Relaxed structures: Pnnm CaCl2(100) on F-43m GaAs(110)

5 cells of CaCl2(100) on 6 of GaAs(110), with [01-1] along [1-10]; the film is strained by +4.2% and −3.0% in the plane and −1.0% along its normal. The learned potential PET-MAD placed the film on the substrate, for up to three pairs of terminations. DFT then relaxed up to 6 Å on each side of the interface, with the rest of the substrate held and the rest of the film rigid, and the same atoms of each slab alone.

The interface (72 As, 30 Ca, 60 Cl and 72 Ga atoms), relaxed in r2SCAN+rVV10:
234
Lattice="-7.9899 0 0 -3.9949 -16.9491 0 0 0 56" pbc="T T F"
As -7.998 -15.72 7.061
As -4.003 -15.72 7.061
As -7.998 -10.071 7.061
As -4.003 -10.071 7.061
As -7.998 -4.421 7.061
As -4.003 -4.421 7.061
Ga -9.995 -14.528 7.73
Ga -6 -14.528 7.73
Ga -9.995 -8.879 7.73
Ga -6 -8.879 7.73
Ga -6 -3.229 7.73
Ga -2.005 -3.229 7.73
Ga -7.991 -16.934 9.214
Ga -3.996 -16.934 9.214
Ga -7.991 -11.285 9.214
Ga -3.996 -11.285 9.214
Ga -7.991 -5.635 9.214
Ga -3.996 -5.635 9.214
As -9.99 -12.703 9.314
As -5.995 -12.703 9.314
As -5.995 -7.053 9.314
As -2 -7.053 9.314
As -5.995 -1.403 9.314
As -2 -1.403 9.314
As -7.991 -15.562 11.28
As -3.996 -15.562 11.28
Ga -9.988 -14.138 11.311
Ga -5.992 -14.138 11.311
As -7.991 -9.912 11.28
As -3.996 -9.912 11.28
Ga -9.988 -8.489 11.311
Ga -5.993 -8.489 11.311
As -7.991 -4.263 11.28
As -3.996 -4.263 11.28
Ga -5.992 -2.839 11.311
Ga -1.998 -2.839 11.311
As -9.987 -12.712 13.293
As -5.992 -12.712 13.293
Ga -7.99 -11.299 13.293
Ga -3.995 -11.299 13.293
As -5.992 -7.062 13.293
As -1.998 -7.062 13.293
Ga -7.99 -5.65 13.293
Ga -3.995 -5.65 13.293
As -5.992 -1.412 13.293
As -1.998 -1.412 13.293
Ga -3.995 0 13.293
Ga 0 0 13.293
As -7.99 -15.537 15.291
As -3.995 -15.537 15.291
Ga -9.987 -14.124 15.291
Ga -5.992 -14.124 15.291
As -7.99 -9.887 15.291
As -3.995 -9.887 15.291
Ga -5.992 -8.475 15.291
Ga -1.998 -8.475 15.291
As -7.99 -4.237 15.291
As -3.995 -4.237 15.291
Ga -5.992 -2.825 15.291
Ga -1.998 -2.825 15.291
As -9.987 -12.712 17.288
As -5.992 -12.712 17.288
Ga -7.99 -11.299 17.288
Ga -3.995 -11.299 17.288
As -5.992 -7.062 17.288
As -1.998 -7.062 17.288
Ga -7.99 -5.65 17.288
Ga -3.995 -5.65 17.288
As -5.992 -1.412 17.288
As -1.998 -1.412 17.288
Ga -3.995 0 17.288
Ga 0 0 17.288
As -7.99 -15.537 19.286
As -3.995 -15.537 19.286
Ga -9.987 -14.124 19.286
Ga -5.992 -14.124 19.286
As -7.99 -9.887 19.286
As -3.995 -9.887 19.286
Ga -5.992 -8.475 19.286
Ga -1.998 -8.475 19.286
As -7.99 -4.237 19.286
As -3.995 -4.237 19.286
Ga -5.992 -2.825 19.286
Ga -1.998 -2.825 19.286
As -9.987 -12.712 21.283
As -5.992 -12.712 21.283
Ga -7.99 -11.299 21.283
Ga -3.995 -11.299 21.283
As -5.992 -7.062 21.283
As -1.998 -7.062 21.283
Ga -7.99 -5.65 21.283
Ga -3.995 -5.65 21.283
As -5.992 -1.412 21.283
As -1.998 -1.412 21.283
Ga -3.995 0 21.283
Ga 0 0 21.283
As -7.99 -15.537 23.281
As -3.995 -15.537 23.281
Ga -9.987 -14.124 23.281
Ga -5.992 -14.124 23.281
As -7.99 -9.887 23.281
As -3.995 -9.887 23.281
Ga -5.992 -8.475 23.281
Ga -1.998 -8.475 23.281
As -7.99 -4.237 23.281
As -3.995 -4.237 23.281
Ga -5.992 -2.825 23.281
Ga -1.998 -2.825 23.281
Ga -7.997 -11.34 25.23
Ga -3.979 -11.333 25.229
Ga -3.989 -0.022 25.249
As -9.99 -12.758 25.303
As -5.985 -12.735 25.312
As -5.999 -7.061 25.278
As -1.997 -7.057 25.287
Ga -3.999 -5.651 25.261
Ga -7.993 -5.636 25.263
As -2.002 -1.452 25.339
As -5.989 -1.438 25.334
Ga -0.008 -0.026 25.266
As -7.987 -15.501 27.226
As -8 -9.872 27.155
As -3.962 -9.826 27.158
As -4.016 -15.59 27.286
Ga -10.034 -14.149 27.35
Ga -5.997 -8.494 27.272
Ga -9.947 -8.417 27.34
As -4.005 -4.287 27.275
As -7.986 -4.203 27.251
Ga -5.964 -14.125 27.361
Ga -5.965 -2.824 27.41
Ga -2.043 -2.841 27.419
Ga -4.031 -11.569 28.761
Ga -8.005 -11.463 28.939
Ga -7.926 -5.96 28.899
Ga -4.035 -0.215 28.957
Ga -3.957 -5.925 29.085
Ga -8.036 -0.225 29.154
As -10.033 -12.752 29.394
As -5.941 -7.322 29.372
As -6.002 -12.76 29.482
As -1.935 -7.248 29.47
As -6.005 -1.534 29.519
As -2.061 -1.574 29.551
Cl -4.315 -15.719 30.946
Cl -8.14 -15.504 30.875
Cl -8.088 -10.095 30.92
Cl -4.139 -4.502 30.915
Cl -7.592 -4.751 30.965
Ca -7.642 -7.452 31.921
Ca -10.37 -14.267 31.956
Ca -1.847 -3.869 32.046
Ca -6.055 -11.367 32.221
Ca -4.479 -0.876 32.158
Cl -8.283 -12.873 33.346
Cl -1.623 -6.261 33.412
Cl -4.546 -13.203 33.458
Cl -3.184 -9.818 33.542
Cl -5.611 -6.357 33.602
Cl -7.785 -2.799 33.58
Cl -6.391 -16.607 33.714
Cl -10.157 -16.374 33.696
Cl -7.007 -9.45 33.844
Cl -3.745 -2.859 33.761
Ca -3.502 -7.499 34.978
Ca -6.579 -14.283 35.093
Ca -9.084 -10.77 35.056
Ca -5.828 -4.095 35.081
Ca -0.239 -0.647 35.096
Cl -4.539 -15.328 36.5
Cl -6.936 -11.938 36.5
Cl -9.333 -8.548 36.5
Cl -3.74 -5.159 36.5
Cl -6.137 -1.769 36.5
Cl -8.533 -15.329 36.726
Cl -2.94 -11.939 36.726
Cl -5.337 -8.549 36.726
Cl -7.734 -5.159 36.726
Cl -2.141 -1.77 36.726
Ca -10.631 -14.239 38.148
Ca -5.038 -10.85 38.148
Ca -7.435 -7.46 38.148
Ca -1.842 -4.07 38.148
Ca -4.239 -0.68 38.148
Cl -10.333 -16.537 39.572
Cl -4.74 -13.147 39.572
Cl -7.137 -9.758 39.572
Cl -1.544 -6.368 39.572
Cl -3.941 -2.978 39.572
Cl -6.338 -16.538 39.797
Cl -8.735 -13.148 39.797
Cl -3.142 -9.758 39.797
Cl -5.539 -6.368 39.797
Cl -7.936 -2.978 39.797
Ca -6.638 -14.237 41.221
Ca -9.035 -10.847 41.221
Ca -3.442 -7.457 41.221
Ca -5.839 -4.067 41.221
Ca -0.246 -0.678 41.221
Cl -4.539 -15.328 42.643
Cl -6.936 -11.938 42.643
Cl -9.333 -8.548 42.643
Cl -3.74 -5.159 42.643
Cl -6.137 -1.769 42.643
Cl -8.533 -15.329 42.869
Cl -2.94 -11.939 42.869
Cl -5.337 -8.549 42.869
Cl -7.734 -5.159 42.869
Cl -2.141 -1.77 42.869
Ca -10.617 -14.235 44.289
Ca -5.024 -10.845 44.289
Ca -7.421 -7.455 44.289
Ca -1.828 -4.065 44.289
Ca -4.225 -0.675 44.289
Cl -10.245 -16.485 45.803
Cl -4.652 -13.095 45.803
Cl -7.049 -9.705 45.803
Cl -9.446 -6.315 45.803
Cl -3.853 -2.925 45.803
Cl -6.345 -16.497 45.902
Cl -8.742 -13.107 45.902
Cl -3.149 -9.718 45.902
Cl -5.546 -6.328 45.902
Cl -7.943 -2.938 45.902
Ca -6.604 -14.164 47.382
Ca -9.001 -10.774 47.382
Ca -3.408 -7.384 47.382
Ca -5.805 -3.994 47.382
Ca -0.212 -0.604 47.382
Cl -4.987 -15.566 48.945
Cl -7.384 -12.177 48.945
Cl -9.781 -8.787 48.945
Cl -4.188 -5.397 48.945
Cl -6.585 -2.007 48.945

The strained slab of Pnnm CaCl2(100) alone (30 Ca and 60 Cl atoms), relaxed in r2SCAN+rVV10:
90
Lattice="-7.9899 0 0 -3.9949 -16.9491 0 0 0 32" pbc="T T F"
Cl -8.926 -15.52 6.799
Cl -3.439 -12.214 6.765
Cl -5.758 -8.771 6.795
Cl -8.165 -5.393 6.781
Cl -2.422 -1.902 6.845
Ca -10.617 -14.179 8.326
Ca -5.022 -10.79 8.333
Ca -7.418 -7.401 8.324
Ca -1.817 -4.005 8.315
Ca -4.193 -0.597 8.312
Cl -4.021 -2.978 9.717
Cl -10.361 -16.528 9.775
Cl -4.754 -13.11 9.827
Cl -7.17 -9.742 9.79
Cl -1.58 -6.346 9.787
Cl -6.285 -16.506 9.938
Cl -8.686 -13.122 9.921
Cl -3.081 -9.731 9.912
Cl -5.495 -6.353 9.931
Cl -7.904 -2.966 9.947
Ca -6.638 -14.24 11.412
Ca -9.035 -10.857 11.412
Ca -3.441 -7.465 11.409
Ca -5.843 -4.075 11.407
Ca -0.242 -0.682 11.408
Cl -4.552 -15.337 12.828
Cl -6.949 -11.947 12.828
Cl -9.346 -8.557 12.828
Cl -3.753 -5.168 12.828
Cl -6.15 -1.778 12.828
Cl -8.546 -15.338 13.054
Cl -2.953 -11.948 13.054
Cl -5.35 -8.559 13.054
Cl -7.747 -5.169 13.054
Cl -2.154 -1.779 13.054
Ca -10.643 -14.248 14.476
Ca -5.05 -10.859 14.476
Ca -7.447 -7.469 14.476
Ca -1.854 -4.079 14.476
Ca -4.251 -0.689 14.476
Cl -10.346 -16.546 15.899
Cl -4.753 -13.157 15.899
Cl -7.149 -9.767 15.899
Cl -1.557 -6.377 15.899
Cl -3.954 -2.987 15.899
Cl -6.351 -16.547 16.125
Cl -8.748 -13.157 16.125
Cl -3.155 -9.767 16.125
Cl -5.552 -6.377 16.125
Cl -7.949 -2.988 16.125
Ca -6.651 -14.246 17.548
Ca -9.048 -10.856 17.548
Ca -3.455 -7.466 17.548
Ca -5.852 -4.077 17.548
Ca -0.259 -0.687 17.548
Cl -4.552 -15.337 18.971
Cl -6.949 -11.947 18.971
Cl -9.346 -8.557 18.971
Cl -3.753 -5.168 18.971
Cl -6.15 -1.778 18.971
Cl -8.546 -15.338 19.197
Cl -2.953 -11.948 19.197
Cl -5.35 -8.559 19.197
Cl -7.747 -5.169 19.197
Cl -2.154 -1.779 19.197
Ca -10.629 -14.244 20.617
Ca -5.036 -10.854 20.617
Ca -7.433 -7.464 20.617
Ca -1.84 -4.074 20.617
Ca -4.237 -0.685 20.617
Cl -10.257 -16.494 22.13
Cl -4.664 -13.104 22.13
Cl -7.061 -9.714 22.13
Cl -9.458 -6.324 22.13
Cl -3.865 -2.935 22.13
Cl -6.357 -16.506 22.23
Cl -8.754 -13.117 22.23
Cl -3.161 -9.727 22.23
Cl -5.558 -6.337 22.23
Cl -7.955 -2.947 22.23
Ca -6.616 -14.173 23.71
Ca -9.013 -10.783 23.71
Ca -3.42 -7.393 23.71
Ca -5.817 -4.003 23.71
Ca -0.224 -0.614 23.71
Cl -5 -15.576 25.272
Cl -7.397 -12.186 25.272
Cl -9.794 -8.796 25.272
Cl -4.201 -5.406 25.272
Cl -6.598 -2.016 25.272
